Relaxed crystal structures

Ag2In2GeSe6 (Cc), relaxed in r2SCAN+rVV10:
{"group": "Cc", "cell": {"a": 12.764, "b": 7.529, "c": 12.708, "beta": 109.72}, "sites": [["Ag", "4a", 0, 0.089, 0], ["Ag", "4a", 0.2058, 0.2855, 0.6682], ["In", "4a", 0.0236, 0.4053, 0.3111], ["In", "4a", 0.3409, 0.0629, 0.0093], ["Ge", "4a", 0.2748, 0.2369, 0.2507], ["Se", "4a", 0.0141, 0.2622, 0.4953], ["Se", "4a", 0.1952, 0.0068, 0.8082], ["Se", "4a", 0.1965, 0.2656, 0.057], ["Se", "4a", 0.2311, 0.4866, 0.3385], ["Se", "4a", 0.3947, 0.2345, 0.6225], ["Se", "4a", 0.4675, 0.2452, 0.2951]]}

K2In2GeSe6 (Cc), relaxed in r2SCAN+rVV10:
{"group": "Cc", "cell": {"a": 12.641, "b": 9.025, "c": 12.613, "beta": 107.89}, "sites": [["K", "4a", 0, 0.0576, 0], ["K", "4a", 0.2077, 0.3338, 0.6128], ["In", "4a", 0.0219, 0.4403, 0.2654], ["In", "4a", 0.3311, 0.0837, -0.0454], ["Ge", "4a", 0.2838, 0.2206, 0.2237], ["Se", "4a", -0.0176, 0.2656, 0.4078], ["Se", "4a", 0.1918, -0.0082, 0.7624], ["Se", "4a", 0.2148, 0.2727, 0.0309], ["Se", "4a", 0.2413, 0.4315, 0.317], ["Se", "4a", 0.4066, 0.1475, 0.5712], ["Se", "4a", 0.4807, 0.2221, 0.2775]]}

Ba2SrIn2Se6 (C2/m), relaxed in r2SCAN+rVV10:
{"group": "C2/m", "cell": {"a": 14.653, "b": 4.347, "c": 11.118, "beta": 89.28}, "sites": [["Sr", "2a", 0, 0, 0], ["Ba", "4i", 0.2247, 0, 0.7024], ["In", "4i", 0.4889, 0, 0.6796], ["Se", "4i", 0.6102, 0, 0.8647], ["Se", "4i", 0.6245, 0, 0.5261], ["Se", "4i", 0.8953, 0, 0.7599]]}

Ba2MgIn2Se6 (C2/m), relaxed in r2SCAN+rVV10:
{"group": "C2/m", "cell": {"a": 14.431, "b": 4.295, "c": 10.289, "beta": 99.68}, "sites": [["Mg", "2a", 0, 0, 0], ["Ba", "4i", 0.2323, 0, 0.7799], ["In", "4i", 0.4921, 0, 0.6782], ["Se", "4i", 0.614, 0, 0.9298], ["Se", "4i", 0.6334, 0, 0.5579], ["Se", "4i", 0.9082, 0, 0.7592]]}

Ba2BeIn2Se6 (Cc), relaxed in r2SCAN+rVV10:
{"group": "Cc", "cell": {"a": 12.647, "b": 8.95, "c": 12.274, "beta": 108.69}, "sites": [["Ba", "4a", 0, 0.084, 0], ["Ba", "4a", 0.2, 0.3357, 0.6519], ["In", "4a", 0.0209, 0.4458, 0.2952], ["In", "4a", 0.3082, 0.0929, -0.0295], ["Be", "4a", 0.2765, 0.2142, 0.2404], ["Se", "4a", -0.0272, 0.2639, 0.4342], ["Se", "4a", 0.1871, -0.0059, 0.7697], ["Se", "4a", 0.2122, 0.2914, 0.0586], ["Se", "4a", 0.2353, 0.4065, 0.3449], ["Se", "4a", 0.3932, 0.1447, 0.5926], ["Se", "4a", 0.4657, 0.2188, 0.2765]]}

Ag2In2SiS6 (Cc), relaxed in r2SCAN+rVV10:
{"group": "Cc", "cell": {"a": 12.167, "b": 7.128, "c": 12.134, "beta": 109.48}, "sites": [["Ag", "4a", 0, 0.0881, 0], ["Ag", "4a", 0.1996, 0.2876, 0.6535], ["In", "4a", 0.0208, 0.405, 0.3037], ["In", "4a", 0.3371, 0.0623, 0.0012], ["Si", "4a", 0.2727, 0.2373, 0.2452], ["S", "4a", 0.0087, 0.2635, 0.4855], ["S", "4a", 0.1988, -0.001, 0.7995], ["S", "4a", 0.2005, 0.2638, 0.061], ["S", "4a", 0.2262, 0.4787, 0.3234], ["S", "4a", 0.3929, 0.2318, 0.6168], ["S", "4a", 0.4562, 0.2433, 0.2933]]}

Na2In2SiSe6 (Cc), relaxed in r2SCAN+rVV10:
{"group": "Cc", "cell": {"a": 12.555, "b": 8.09, "c": 12.756, "beta": 108.44}, "sites": [["Na", "4a", 0, 0.0731, 0], ["Na", "4a", 0.217, 0.297, 0.6775], ["In", "4a", 0.038, 0.417, 0.3153], ["In", "4a", 0.3527, 0.0566, 0.0126], ["Si", "4a", 0.2929, 0.2257, 0.257], ["Se", "4a", 0.0206, 0.2778, 0.49], ["Se", "4a", 0.214, -0.0046, 0.8133], ["Se", "4a", 0.2161, 0.2531, 0.0714], ["Se", "4a", 0.2537, 0.4546, 0.344], ["Se", "4a", 0.4154, 0.2083, 0.6303], ["Se", "4a", 0.4832, 0.2314, 0.3023]]}

Cs2In2SiSe6 (I4/mcm), relaxed in r2SCAN+rVV10:
{"group": "I4/mcm", "cell": {"a": 8.692, "c": 19.615}, "sites": [["Cs", "8f", 0, 0, 0.105], ["In", "8g", 0, 0.5, 0.0847], ["Si", "4b", 0, 0.5, 0.25], ["Se", "8h", 0.1632, 0.6632, 0], ["Se", "16l", 0.3513, 0.8513, 0.1796]]}

Tl2In2SiS6 (I4/mcm), relaxed in r2SCAN+rVV10:
{"group": "I4/mcm", "cell": {"a": 7.782, "c": 18.807}, "sites": [["Tl", "8f", 0, 0, 0.1031], ["In", "8g", 0, 0.5, 0.0846], ["Si", "4b", 0, 0.5, 0.25], ["S", "8h", 0.1725, 0.6725, 0], ["S", "16l", 0.3451, 0.8451, 0.1803]]}

Tl2In2SiSe6 (I4/mcm), relaxed in r2SCAN+rVV10:
{"group": "I4/mcm", "cell": {"a": 8.04, "c": 19.54}, "sites": [["Tl", "8f", 0, 0, 0.0998], ["In", "8g", 0, 0.5, 0.0839], ["Si", "4b", 0, 0.5, 0.25], ["Se", "8h", 0.1779, 0.6779, 0], ["Se", "16l", 0.3389, 0.8389, 0.1786]]}
